Relaxed surfaces of Hf9Mg6N16 (I-42m)

Miller indices refer to the conventional cell with roughly a = 6.3 Å, c = 18.3 Å. A slab's termination, or an adsorbate's site, needn't be the most stable one. Unless it was free, the lattice is the bulk crystal's, which may come from another functional.

A (001) slab (18 Hf, 12 Mg and 32 N atoms), relaxed in r2SCAN with the first 31 atoms held:
62
Lattice="6.2743 0 0 0 6.2743 0 0 0 31.3112" pbc="T T F"
N 1.638 1.638 12.055
N 4.636 4.636 12.055
Hf 3.137 0 12.168
Hf 0 3.137 12.168
Hf 3.137 3.137 12.168
N 4.636 1.638 12.281
N 1.638 4.636 12.281
N 3.137 0 14.354
Hf 4.772 1.502 14.449
N 0 3.137 14.354
Hf 1.502 4.772 14.449
Mg 1.555 1.555 14.458
N 3.137 3.137 14.467
Mg 4.72 4.72 14.458
N 0 0 14.664
N 4.708 1.566 16.647
N 1.566 4.708 16.647
Mg 3.137 0 16.742
Mg 0 3.137 16.742
Hf 3.137 3.137 16.675
Hf 0 0 16.808
N 1.571 1.571 16.836
N 4.703 4.703 16.836
N 3.137 3.137 18.819
N 0 0 19.016
Hf 1.635 1.635 19.034
Mg 4.692 1.583 19.025
Hf 4.639 4.639 19.034
Mg 1.583 4.692 19.025
N 3.137 0 19.129
N 0 3.137 19.129
N 4.696 1.578 7.516
N 1.578 4.696 7.516
Hf 0 0 7.579
Mg 3.137 0 7.64
Mg 0 3.137 7.64
N 1.572 1.572 7.728
Hf 3.137 3.137 7.701
N 4.702 4.702 7.728
N 0 0 9.622
Mg 4.717 1.558 9.821
N 3.137 3.137 9.814
Mg 1.558 4.717 9.821
Hf 1.508 1.508 9.884
Hf 4.766 4.766 9.884
N 3.137 0 9.999
N 0 3.137 9.999
N 1.495 1.495 21.194
N 4.779 4.779 21.194
Hf 3.137 0 21.322
Hf 0 3.137 21.322
Hf 0 0 21.383
N 4.756 1.518 21.489
N 1.518 4.756 21.489
N 3.137 0 23.478
N 0 3.137 23.478
N 0 0 23.57
Mg 1.579 1.579 23.576
Hf 4.627 1.648 23.558
Hf 1.648 4.627 23.558
Mg 4.695 4.695 23.576
N 3.137 3.137 23.919

A (102) slab (36 Hf, 24 Mg and 64 N atoms), relaxed in r2SCAN:
124
Lattice="6.2743 0 0 0 22.184 0 0 0 25.3614" pbc="T T F"
N 1.627 17.789 7.634
N 0.158 14.854 7.73
N 4.777 17.898 7.7
N 0.081 4.025 7.819
N 6.171 9.285 7.794
N 4.531 12.17 7.764
N 0.063 20.666 7.812
N 4.684 1.188 7.868
Hf 0.089 16.798 8.408
Hf 6.001 11.178 8.598
Hf 3.164 17.166 8.649
Mg 1.517 19.562 8.609
Hf 4.933 14.008 8.658
Hf 6.147 0.12 8.825
Hf 4.885 2.91 8.77
Hf 4.98 19.566 8.762
Mg 1.511 3.171 8.989
Hf 0.001 5.606 8.956
Hf 4.789 8.497 8.998
Mg 1.409 8.709 9.022
Mg 3.149 11.528 9.006
Mg 3.267 0.428 9.058
Mg 1.435 14.285 9.1
N 4.573 15.831 9.792
N 4.683 10.269 10.04
N 6.24 12.955 9.95
N 3.146 18.838 10.03
N 3.081 2.328 10.079
N 4.786 4.881 10.123
N 6.203 7.579 10.109
N 3.021 7.835 10.081
N 1.607 10.52 10.082
N 3.014 13.275 10.134
N 1.705 16.118 10.079
N 0.006 18.694 10.114
N 4.74 21.473 10.124
N 1.674 21.739 10.114
N 6.272 2.186 10.184
N 1.47 4.982 10.22
Hf 3.235 15.191 11.15
Hf 1.442 12.378 11.267
Hf 1.434 17.812 11.32
Hf 3.162 20.578 11.335
Hf 3.156 3.973 11.401
Mg 4.674 6.727 11.406
Hf 1.625 6.788 11.401
Hf 3.075 9.605 11.418
Mg 6.244 9.603 11.45
Mg 4.707 12.439 11.375
Mg 4.741 17.879 11.363
Mg 0.013 20.607 11.428
Hf 1.608 1.167 11.517
Mg 4.739 1.209 11.526
Hf 6.257 3.957 11.525
N 3.155 0.207 12.589
N 1.536 3.138 12.603
N 3.099 5.877 12.635
N 1.534 8.605 12.621
N 3.143 11.384 12.63
N 3.205 16.873 12.582
N 1.579 19.672 12.614
N 4.69 3.29 12.661
N 0.006 5.921 12.732
N 4.671 8.7 12.74
N 6.237 11.428 12.727
N 1.552 14.014 12.7
N 4.717 19.816 12.747
N 0.068 0.432 12.78
N 4.673 14.167 12.758
N 0.018 17.098 12.772
Hf 3.12 13.348 13.836
Mg 1.602 16.096 13.835
Hf 4.745 16.138 13.844
Mg 3.107 7.702 13.912
Hf 6.212 7.699 13.943
Mg 3.15 18.882 13.933
Mg 1.569 4.866 13.986
Hf 4.762 10.517 13.961
Mg 1.537 10.578 13.956
Hf 0.019 13.332 13.96
Hf 0.024 18.911 14.026
Mg 1.604 21.609 13.999
Hf 4.571 21.677 14.041
Hf 4.579 4.927 14.095
Hf 0.098 2.114 14.212
N 4.607 12.323 15.141
N 6.151 4.03 15.227
N 1.649 12.424 15.238
N 3.134 15.119 15.178
N 4.811 17.75 15.247
N 1.603 18.015 15.238
N 3.144 20.795 15.247
N 4.842 1.187 15.283
N 4.744 6.785 15.279
N 1.546 7.036 15.322
N 6.158 9.47 15.281
N 3.065 9.725 15.252
N 6.219 14.977 15.283
N 0.009 20.651 15.331
N 3.102 4.35 15.411
N 1.436 1.473 15.569
Mg 4.572 3.019 16.262
Mg 4.547 8.596 16.339
Mg 0.129 16.877 16.304
Mg 0.012 5.777 16.356
Hf 1.652 8.807 16.363
Hf 3.139 11.699 16.405
Mg 4.648 14.133 16.373
Hf 3.01 17.184 16.537
Hf 1.748 14.395 16.591
Hf 1.843 19.923 16.599
Hf 0.027 0.139 16.712
Hf 1.796 3.297 16.704
Hf 2.864 6.127 16.763
Mg 4.654 19.926 16.752
Hf 3.226 0.507 16.954
N 3.218 13.28 17.542
N 1.547 16.116 17.494
N 3.2 18.823 17.55
N 3.295 2.451 17.631
N 1.394 5.135 17.598
N 3.033 8.02 17.568
N 1.639 21.591 17.662
N 4.764 21.7 17.727

A (001) slab (18 Hf, 12 Mg and 32 N atoms), relaxed in r2SCAN with the first 31 atoms held:
62
Lattice="6.2743 0 0 0 6.2743 0 0 0 31.2214" pbc="T T F"
N 4.708 1.566 12.092
Hf 3.137 3.137 12.12
N 1.566 4.708 12.092
Mg 3.137 0 12.187
Mg 0 3.137 12.187
Hf 0 0 12.253
N 1.571 1.571 12.281
N 4.703 4.703 12.281
N 3.137 3.137 14.264
N 0 0 14.461
Hf 1.635 1.635 14.479
Mg 4.692 1.583 14.47
Hf 4.639 4.639 14.479
Mg 1.583 4.692 14.47
N 3.137 0 14.575
N 0 3.137 14.575
N 1.499 1.499 16.647
N 4.775 4.775 16.647
Hf 0 0 16.76
Hf 3.137 0 16.76
Hf 0 3.137 16.76
N 4.775 1.499 16.873
N 1.499 4.775 16.873
N 3.137 0 18.946
N 0 3.137 18.946
Hf 4.639 1.635 19.041
Hf 1.635 4.639 19.041
N 0 0 19.059
Mg 1.583 1.583 19.05
Mg 4.692 4.692 19.05
N 3.137 3.137 19.256
N 1.672 1.672 7.489
N 4.602 4.602 7.489
Hf 3.137 0 7.65
Hf 0 3.137 7.65
Hf 3.137 3.137 7.745
N 4.64 1.635 7.787
N 1.635 4.64 7.787
N 3.137 0 9.744
N 0 3.137 9.744
Mg 1.548 1.548 9.839
Mg 4.727 4.727 9.839
Hf 4.786 1.489 9.881
N 3.137 3.137 9.912
Hf 1.489 4.786 9.881
N 0 0 10.117
N 4.71 1.564 21.222
N 1.564 4.71 21.222
Hf 0 0 21.299
Mg 3.137 0 21.389
Mg 0 3.137 21.389
Hf 3.137 3.137 21.386
N 1.562 1.562 21.48
N 4.712 4.712 21.48
N 0 0 23.471
N 3.137 3.137 23.519
Hf 1.556 1.556 23.57
Mg 4.706 1.568 23.579
Mg 1.568 4.706 23.579
Hf 4.718 4.718 23.57
N 3.137 0 23.7
N 0 3.137 23.7

A (110) slab (27 Hf, 18 Mg and 48 N atoms), relaxed in r2SCAN with the first 31 atoms held:
93
Lattice="8.8732 0 0 -4.4366 9.1469 0 0 0 26.1899" pbc="T T F"
Hf 4.437 6.866 11.941
N 0 9.034 11.937
Hf 2.218 0 12.035
Hf 6.655 0 12.035
N 2.218 2.186 12.035
N 6.655 2.186 12.035
Mg 0 2.29 12.015
Mg -2.218 4.573 12.035
Mg 2.218 4.573 12.035
N 0 4.668 12.038
N 4.437 4.668 12.032
N -2.218 6.961 12.035
N 2.218 6.961 12.035
Mg 4.437 2.29 12.055
Hf 0 6.866 12.129
N 4.437 9.034 12.133
Hf 0 0 14.253
N 2.12 0.113 14.253
N 6.753 0.113 14.253
N 0 2.299 14.253
Hf 2.313 2.281 14.253
Hf 6.561 2.281 14.253
N 4.437 2.496 14.253
Hf 0 4.507 14.253
N 2.222 4.479 14.253
N 6.652 4.479 14.253
Hf 4.437 4.64 14.253
N 0 6.651 14.253
N 4.437 6.848 14.253
Mg -2.198 6.857 14.253
Mg 2.198 6.857 14.253
N 4.437 8.983 7.372
Mg 4.437 2.313 7.597
Mg 0 2.364 7.594
Mg 2.213 4.554 7.629
Mg 6.66 4.554 7.629
N -2.227 6.947 7.617
N 2.227 6.947 7.617
N 0 9.062 7.632
Hf 2.073 0.016 7.699
Hf 6.8 0.016 7.699
N 2.171 2.166 7.66
N 6.702 2.166 7.66
N 4.437 4.629 7.654
N 0 4.716 7.654
Hf 0 6.841 7.672
Hf 4.437 6.787 7.723
N 2.295 0.082 9.786
Hf 4.437 0.061 9.781
N 6.578 0.082 9.786
Hf 2.11 2.308 9.794
N 4.437 2.279 9.838
Hf 6.763 2.308 9.794
Hf 4.437 4.479 9.805
Hf 0 4.605 9.815
N 4.437 6.654 9.794
Mg -2.252 6.847 9.818
Mg 2.252 6.847 9.818
N 0 6.87 9.77
N 0 2.502 9.853
N 2.215 4.469 9.853
N 6.659 4.469 9.853
Hf 0 6.903 16.383
N -2.214 6.962 16.442
N 2.214 6.962 16.442
N 4.437 9.038 16.368
N 2.209 2.211 16.498
N 6.664 2.211 16.498
Mg 0 2.254 16.488
Mg 4.437 2.25 16.463
Mg -2.223 4.598 16.467
Mg 2.223 4.598 16.467
N 4.437 4.624 16.487
N 0 4.692 16.492
Hf -2.234 9.117 16.52
Hf 2.234 9.117 16.52
Hf 4.437 6.88 16.585
N 0 9.049 16.651
N 2.351 0.144 18.606
N 6.522 0.144 18.606
Hf 2.123 2.261 18.592
Hf 6.75 2.261 18.592
Hf 4.437 4.521 18.583
Hf 0 4.656 18.572
N 4.437 6.584 18.611
N 4.437 2.288 18.747
N 0 2.534 18.659
N 2.211 4.482 18.688
N 6.662 4.482 18.688
Mg -2.3 6.875 18.69
N 0 6.877 18.68
Mg 2.3 6.875 18.69
Hf 0 9.1 18.722

A (112) slab (27 Hf, 18 Mg and 48 N atoms), relaxed in r2SCAN with the first 31 atoms held:
93
Lattice="8.8732 0 0 0 10.166 0 0 0 25.9969" pbc="T T F"
Mg 2.218 3.147 11.492
Mg 6.655 3.147 11.492
N 0 3.231 11.536
N 4.437 3.233 11.53
Hf 0 8.23 11.492
N 2.12 8.332 11.541
N 6.753 8.332 11.541
Hf 4.437 5.251 12.407
N 0 0.132 12.495
Hf 2.313 0.116 12.487
Hf 6.561 0.116 12.487
N 2.218 5.295 12.534
N 6.655 5.295 12.534
N 4.437 0.31 12.581
Hf 0 5.168 12.577
N 0 7.203 13.35
N 2.222 2.094 13.446
N 6.652 2.094 13.446
Hf 0 2.119 13.459
Hf 4.437 2.239 13.517
N 4.437 7.117 13.527
Hf 2.218 7.262 13.488
Hf 6.655 7.262 13.488
N 0 4.048 14.394
N 2.218 9.228 14.442
N 6.655 9.228 14.442
Mg 2.198 4.233 14.484
N 4.437 4.225 14.48
Mg 6.675 4.233 14.484
Mg 0 9.314 14.505
Mg 4.437 9.331 14.469
N 2.382 0.194 7.638
N 6.491 0.194 7.638
Hf 4.437 0.278 7.554
N 0 5.274 7.647
N 4.437 5.282 7.645
Mg 2.222 5.31 7.672
Mg 6.651 5.31 7.672
N 4.437 2.047 8.531
Hf 2.059 1.947 8.635
Hf 6.814 1.947 8.635
Hf 0 7.075 8.588
N 2.224 7.192 8.612
N 6.65 7.192 8.612
N 0 2.166 8.704
Hf 4.437 7.033 8.705
N 4.437 9.201 9.189
Hf 4.437 4.023 9.344
Hf 2.207 9.167 9.339
Hf 6.666 9.167 9.339
N 2.22 4.007 9.391
N 6.653 4.007 9.391
Hf 0 4.116 9.435
N 0 9.046 9.514
N 4.437 5.997 10.434
N 2.214 1.022 10.465
N 6.659 1.022 10.465
Mg 0 1.07 10.546
N 0 6.186 10.483
Mg 4.437 1.093 10.552
Mg 2.243 6.208 10.563
Mg 6.63 6.208 10.563
Mg 2.22 1.207 15.418
Mg 6.653 1.207 15.418
N 0 1.246 15.476
N 4.437 1.281 15.511
Hf 4.437 6.299 15.455
N 2.312 6.357 15.511
N 6.561 6.357 15.511
Hf 0 3.341 16.546
N 4.437 8.364 16.526
N 2.219 3.361 16.556
N 6.654 3.361 16.556
Hf 2.15 8.402 16.603
Hf 6.723 8.402 16.603
N 0 8.51 16.647
Hf 4.437 3.314 16.65
Hf 4.437 0.321 17.313
Hf 0 0.376 17.321
Hf 2.107 5.426 17.327
Hf 6.766 5.426 17.327
N 2.232 0.203 17.362
N 6.642 0.203 17.362
N 4.437 5.289 17.382
N 0 5.205 17.515
N 0 2.134 18.334
Mg 2.2 2.079 18.308
N 4.437 2.093 18.338
Mg 6.673 2.079 18.308
Mg 0 7.163 18.304
N 2.216 7.198 18.339
N 6.657 7.198 18.339
Mg 4.437 7.15 18.351
